Relaxed surfaces of SrLa3Mn4Sn4 (P4mm)

Miller indices refer to the conventional cell with roughly a = 6.4 Å, c = 7.8 Å. A slab's termination, or an adsorbate's site, needn't be the most stable one. Unless it was free, the lattice is the bulk crystal's, which may come from another functional.

A (001) slab (6 La, 8 Mn, 8 Sn and 2 Sr atoms), relaxed in r2SCAN with the first 8 atoms held:
24
Lattice="6.4456 0 0 0 6.4456 0 0 0 28.6374" pbc="T T F"
Sn 0 0 12.114
Sn 3.223 3.223 12.185
La 3.223 0 13.052
La 0 3.223 13.052
Sr 0 0 15.585
La 3.223 3.223 15.619
Sn 3.223 0 16.548
Sn 0 3.223 16.548
Sr 0 0 7.898
La 3.223 3.223 8.137
Sn 3.223 0 8.795
Sn 0 3.223 8.795
Mn 1.617 1.617 10.477
Mn 4.828 1.617 10.477
Mn 1.617 4.828 10.477
Mn 4.828 4.828 10.477
Mn 1.616 1.616 18.194
Mn 4.83 1.616 18.194
Mn 1.616 4.83 18.194
Mn 4.83 4.83 18.194
Sn 0 0 19.887
Sn 3.223 3.223 19.891
La 3.223 0 20.543
La 0 3.223 20.543

A (103) slab (15 La, 20 Mn, 20 Sn and 5 Sr atoms, net moment 2.2 μB), relaxed in r2SCAN with the first 27 atoms held:
60
Lattice="6.4456 0 0 0 20.8378 0 0 0 30.0717" pbc="T T F"
La 0 0.87 12.644
La 3.223 7.808 12.624
Sn 0 18.368 12.975
Mn 1.625 13.278 13.237
Mn 4.821 13.278 13.237
Sn 0 8.154 13.486
Sr 0 4.805 13.793
La 3.223 18.717 13.845
Sn 3.223 15.403 14.241
Mn 1.625 10.262 14.448
Mn 4.821 10.262 14.448
Sn 3.223 5.163 14.687
La 3.223 1.827 15.026
La 0 15.727 15.046
Sn 0 12.386 15.376
Mn 1.625 7.297 15.639
Mn 4.821 7.297 15.639
Sn 0 2.173 15.888
La 3.223 12.736 16.247
Sr 0 19.661 16.195
Sn 3.223 9.422 16.643
Mn 1.625 4.281 16.85
Mn 4.821 4.281 16.85
Sn 3.223 20.02 17.088
La 0 9.745 17.448
La 3.223 16.683 17.428
Sn 0 6.405 17.778
La 3.228 19.939 8.222
Sn 0.007 20.265 8.71
Sr 0.003 16.858 9.057
Mn 1.682 1.498 9.645
Mn 4.786 1.494 9.644
Sn 3.226 17.155 9.904
La 3.232 13.908 10.475
Sn 0.009 3.511 10.608
Mn 1.577 19.253 10.869
Mn 4.875 19.256 10.869
Sn 0.006 14.159 11.094
La 3.226 3.781 11.303
Sr 0.005 10.823 11.451
Sn 3.226 0.514 11.872
Mn 1.621 16.265 12.06
Mn 4.832 16.264 12.056
Sn 3.228 11.138 12.286
Mn 1.618 1.297 18.011
Mn 4.835 1.295 18.014
Sn 0.012 17.046 18.314
La 3.221 6.655 18.435
Sr 0.051 13.628 18.807
Sn 3.229 3.407 19.021
Mn 1.663 19.143 19.191
Mn 4.802 19.147 19.188
Sn 3.275 14.001 19.314
La 0.008 3.657 19.617
Sn 0.007 0.411 20.188
Mn 1.669 16.004 20.448
Mn 4.833 16.005 20.452
La 3.228 0.616 20.798
Sn 3.238 18.15 21.362
La 0.013 18.432 21.797
